Relaxed structures from a DFT study of the bcc Mo(110) / about 10 Å of melt-quenched TaN / bcc Mo(110) junction

They can include metastable forms and reference structures, such as a clean host or a free molecule. Learned potentials proposed many of the starting structures, and made any amorphous part.

One of the parted halves (Mo60N34Ta35), relaxed in r2SCAN with the first 24 atoms held:
129
Lattice="8.9117 0 0 -4.4559 9.4523 0 0 0 44" pbc="T T F"
Mo 2.095 1.039 34.483
Mo 6.551 1.039 34.483
Mo -0.133 2.615 34.483
Mo 4.323 2.615 34.483
Mo 2.095 4.19 34.483
Mo 6.551 4.19 34.483
Mo -0.133 5.765 34.483
Mo 4.323 5.765 34.483
Mo -2.361 7.341 34.483
Mo 2.095 7.341 34.483
Mo -0.133 8.916 34.483
Mo 4.323 8.916 34.483
Mo -0.133 1.039 36.711
Mo 4.323 1.039 36.711
Mo 2.095 2.615 36.711
Mo 6.551 2.615 36.711
Mo -0.133 4.19 36.711
Mo 4.323 4.19 36.711
Mo -2.361 5.765 36.711
Mo 2.095 5.765 36.711
Mo -0.133 7.341 36.711
Mo 4.323 7.341 36.711
Mo -2.361 8.916 36.711
Mo 2.095 8.916 36.711
N 1.348 1.952 16.392
N 5.178 2.457 16.887
Ta 3.188 2.024 17.122
N 3.562 6.526 17.095
Ta 0.44 0.428 17.26
N -1.831 6.662 17.766
Ta 2.267 7.862 17.783
Ta 6.4 1.155 17.876
Ta 0.578 3.256 17.946
Ta 5.763 3.922 18.1
Ta -1.298 8.673 18.095
Ta 0.052 5.994 18.205
Ta 5.102 7.056 18.161
Ta 2.965 4.931 18.421
N -0.576 1.541 18.543
N 2.412 2.862 18.698
N -1.129 4.355 18.876
N 1.838 6.52 19.237
N -3.088 8.848 19.152
N 2.028 9.187 19.435
N 4.072 0.165 19.552
N 5.979 2.552 19.558
N 4.865 5.611 19.615
Ta -1.889 6.006 20.03
Ta 4.02 9.346 20.037
Ta -0.864 2.77 20.291
Ta 0.558 7.79 20.297
N 0.859 1.481 20.694
Ta 1.956 3.299 20.708
Ta 4.911 3.85 20.805
Ta 2.538 0.291 20.895
Ta 5.422 0.998 20.971
Ta 2.934 6.175 20.967
N 3.642 2.133 21.141
N -1.349 7.538 21.477
N 6.55 4.792 21.727
N 7.446 1.157 21.803
N 0.099 3.655 21.882
N 3.155 4.397 22.09
N 1.309 6.921 22.125
N 4.272 6.951 22.307
Ta -0.469 5.661 22.499
Ta 2.971 8.619 22.707
Ta 0.508 1.406 22.762
Ta -2.898 7.821 22.895
Ta 7.021 3.088 22.951
Ta -0.022 8.598 23.023
Ta 3.409 2.417 23.199
Ta 4.208 5.292 23.623
N 5.087 3.37 24.042
N -4.157 9.189 24.072
N 1.612 9.026 24.217
N 1.555 2.426 24.35
N -0.886 4.572 24.313
N 5.852 6.205 24.504
N 2.971 6.313 24.701
Ta 5.633 1.429 24.972
Ta 1.627 4.509 25.149
Ta 2.189 0.416 25.184
Ta -1.258 6.861 25.282
Ta -0.379 2.473 25.409
Ta 6.27 4.282 25.501
Ta 1.689 7.545 25.545
Ta 4.682 7.609 25.484
N 0.545 5.96 26.31
N 7.337 1.085 26.368
N -0.948 8.766 26.384
N 2.865 4.21 26.531
N 5.117 2.705 26.555
Mo 4.215 1.002 27.436
Mo -0.232 4.304 27.621
Mo 2 2.602 27.656
Mo 2.152 9.048 27.696
Mo -0.014 0.994 27.764
Mo 4.374 4.128 27.817
Mo -0.161 7.401 27.831
Mo -2.511 8.8 27.788
Mo 6.676 2.563 27.854
Mo 2.089 5.733 27.864
Mo -2.469 5.767 27.873
Mo 4.206 7.31 27.998
Mo 2.126 1.039 29.97
Mo 6.556 1.045 30.003
Mo -0.104 2.623 29.983
Mo 4.321 2.605 29.987
Mo 2.067 4.18 29.986
Mo 6.569 4.206 30.037
Mo -0.144 5.762 30.039
Mo -0.125 8.953 29.98
Mo 4.295 5.751 30.107
Mo -2.357 7.347 30.053
Mo 2.034 7.355 30.078
Mo 4.298 8.931 30.07
Mo -0.127 1.039 32.242
Mo 4.328 1.034 32.25
Mo 2.096 2.605 32.24
Mo 6.555 2.604 32.242
Mo -0.126 4.187 32.25
Mo 4.314 4.181 32.243
Mo -2.349 8.918 32.239
Mo -2.36 5.762 32.273
Mo 2.084 5.755 32.265
Mo -0.144 7.338 32.267
Mo 4.328 7.34 32.268
Mo 2.088 8.911 32.262

One of the parted halves (Mo60N34Ta35), relaxed in r2SCAN with the first 24 atoms held:
129
Lattice="8.9117 0 0 -4.4559 9.4523 0 0 0 44" pbc="T T F"
Mo 2.228 0 6.5
Mo 6.684 0 6.5
Mo 0 1.575 6.5
Mo 4.456 1.575 6.5
Mo 2.228 3.151 6.5
Mo 6.684 3.151 6.5
Mo 0 4.726 6.5
Mo 4.456 4.726 6.5
Mo -2.228 6.302 6.5
Mo 2.228 6.302 6.5
Mo 0 7.877 6.5
Mo 4.456 7.877 6.5
Mo 0 0 8.728
Mo 4.456 0 8.728
Mo 2.228 1.575 8.728
Mo 6.684 1.575 8.728
Mo 0 3.151 8.728
Mo 4.456 3.151 8.728
Mo -2.228 4.726 8.728
Mo 2.228 4.726 8.728
Mo 0 6.302 8.728
Mo 4.456 6.302 8.728
Mo -2.228 7.877 8.728
Mo 2.228 7.877 8.728
Mo 2.226 0.005 10.948
Mo 6.688 0 10.949
Mo 4.458 1.581 10.938
Mo 0.005 7.87 10.949
Mo 4.465 7.881 10.948
Mo -0.001 1.577 10.962
Mo 2.216 3.15 10.976
Mo 6.693 3.153 10.973
Mo -0.007 4.717 10.966
Mo 4.451 4.73 10.963
Mo -2.224 6.295 10.963
Mo 2.224 6.298 10.964
Mo 4.458 0.005 13.13
Mo 2.257 7.866 13.139
Mo 8.911 0 13.17
Mo 2.207 1.584 13.186
Mo 6.705 1.587 13.185
Mo 4.453 3.158 13.184
Mo -2.219 4.724 13.228
Mo 2.172 4.706 13.206
Mo -0.011 6.267 13.209
Mo 4.465 6.31 13.186
Mo -2.222 7.869 13.159
Mo -0.01 3.138 13.27
Mo 0.126 7.913 15.235
Mo 4.472 1.603 15.289
Mo 4.308 4.757 15.262
Mo -2.278 9.354 15.347
Mo 6.694 0.071 15.361
Mo 2.22 6.324 15.446
Mo 4.41 7.89 15.43
Mo 0.002 1.547 15.521
Mo 2.186 3.046 15.538
Mo -2.215 6.314 15.546
Mo 6.719 3.192 15.557
Mo 0.051 4.672 15.554
N 5.744 4.757 16.733
N -1.402 7.962 16.676
Ta 4.18 0.145 17.489
Ta 4.42 3.225 17.565
Ta -0.142 6.593 17.644
Ta 2.302 8.066 17.624
Ta 4.661 6.298 17.71
Ta 6.587 1.436 17.932
Ta 2.17 4.838 17.901
Ta -3.307 9.196 17.91
N 0.162 4.553 18.09
Ta 0.153 2.473 18.267
Ta -1.92 4.525 18.33
N 8.276 0.353 18.698
N 4.731 1.731 19.023
N 3.031 6.583 18.984
N -3.457 7.512 19.138
N -1.526 9.272 19.136
N 3.221 3.732 19.282
Ta 2.585 1.852 19.707
N 7.189 2.756 19.68
Ta -1.583 7.247 19.902
Ta 5.085 3.729 20.194
Ta 1.372 6.654 20.198
Ta 4.9 0.005 20.283
N 0.737 2.37 20.388
N -2.063 5.185 20.356
Ta 7.721 0.885 20.678
Ta 4.24 7.465 20.672
N 2.295 8.412 20.892
Ta -0.591 3.808 21.133
N 4.307 5.474 21.149
N 2.967 0.826 21.445
N 1.113 5.054 21.405
N -0.204 7.691 21.458
N -4.065 9.224 21.582
N 5.88 1.211 21.815
Ta 6.031 5.618 22.319
Ta 1.019 1.63 22.39
Ta -2.291 8.57 22.47
Ta 2.948 4.979 22.652
Ta 4.131 1.783 22.834
Ta 1.344 8.593 22.828
N 2.529 3.072 22.952
Ta 0.079 5.999 22.992
N -1.282 4.278 23.054
Ta 7.139 1.916 23.437
N 2.145 6.669 23.619
N -1.767 6.878 23.616
N 4.728 5.27 23.75
N -0.355 9.4 23.75
N 6.95 0.124 24.258
N 0.071 2.17 24.337
N 5.39 2.538 24.449
Ta 1.89 2.948 24.901
Ta -0.952 4.133 25.012
Ta 5.552 6.841 25.06
Ta -0.569 7.824 25.085
Ta 1.45 0.218 25.151
Ta 2.871 7.98 25.308
Ta 1.556 5.601 25.356
Ta 4.56 4.367 25.558
Ta 4.248 1.373 25.659
N 6.404 5.039 25.917
N 3.59 6.034 25.917
N 4.646 8.509 25.999
N 1.089 7.42 26.133
N -1.402 9.304 26.203
N 3.378 2.877 26.363

One of the parted halves (Mo60N), relaxed in r2SCAN with the first 24 atoms held:
61
Lattice="8.9117 0 0 -4.4559 9.4523 0 0 0 44" pbc="T T F"
Mo 0.219 1.037 34.45
Mo 4.674 1.037 34.45
Mo 2.446 2.612 34.45
Mo 6.902 2.612 34.45
Mo 0.219 4.188 34.45
Mo 4.674 4.188 34.45
Mo -2.009 5.763 34.45
Mo 2.446 5.763 34.45
Mo 0.219 7.338 34.45
Mo 4.674 7.338 34.45
Mo -2.009 8.914 34.45
Mo 2.446 8.914 34.45
Mo 2.446 1.037 36.678
Mo 6.902 1.037 36.678
Mo 0.219 2.612 36.678
Mo 4.674 2.612 36.678
Mo 2.446 4.188 36.678
Mo 6.902 4.188 36.678
Mo 0.219 5.763 36.678
Mo 4.674 5.763 36.678
Mo -2.009 7.338 36.678
Mo 2.446 7.338 36.678
Mo 0.219 8.914 36.678
Mo 4.674 8.914 36.678
N 7.488 2.617 26.714
Mo 2.456 1.026 27.837
Mo 6.905 1.08 27.77
Mo 0.333 2.611 27.785
Mo 2.456 4.207 27.831
Mo 6.899 4.151 27.771
Mo 4.677 5.766 27.846
Mo 0.217 8.91 27.846
Mo 4.552 2.612 27.861
Mo 0.214 5.76 27.877
Mo -2.014 7.294 27.865
Mo 2.441 7.386 27.867
Mo 4.666 8.918 27.878
Mo 0.209 1.03 29.967
Mo 4.679 1.026 29.969
Mo 2.439 2.613 29.994
Mo 6.898 2.612 29.974
Mo 0.21 4.195 29.965
Mo 4.678 4.196 29.969
Mo -2.022 5.779 30.006
Mo 2.45 5.763 29.984
Mo 0.217 7.335 29.975
Mo 4.674 7.342 29.975
Mo -2.005 8.914 29.984
Mo 2.434 8.898 30.008
Mo 2.447 1.036 32.218
Mo 6.899 1.036 32.224
Mo 0.214 2.61 32.217
Mo 4.679 2.613 32.218
Mo 2.447 4.189 32.218
Mo 6.9 4.192 32.223
Mo 0.224 5.76 32.223
Mo 4.668 5.762 32.227
Mo -2.008 7.334 32.214
Mo 2.447 7.345 32.214
Mo 0.212 8.914 32.227
Mo 4.68 8.915 32.223
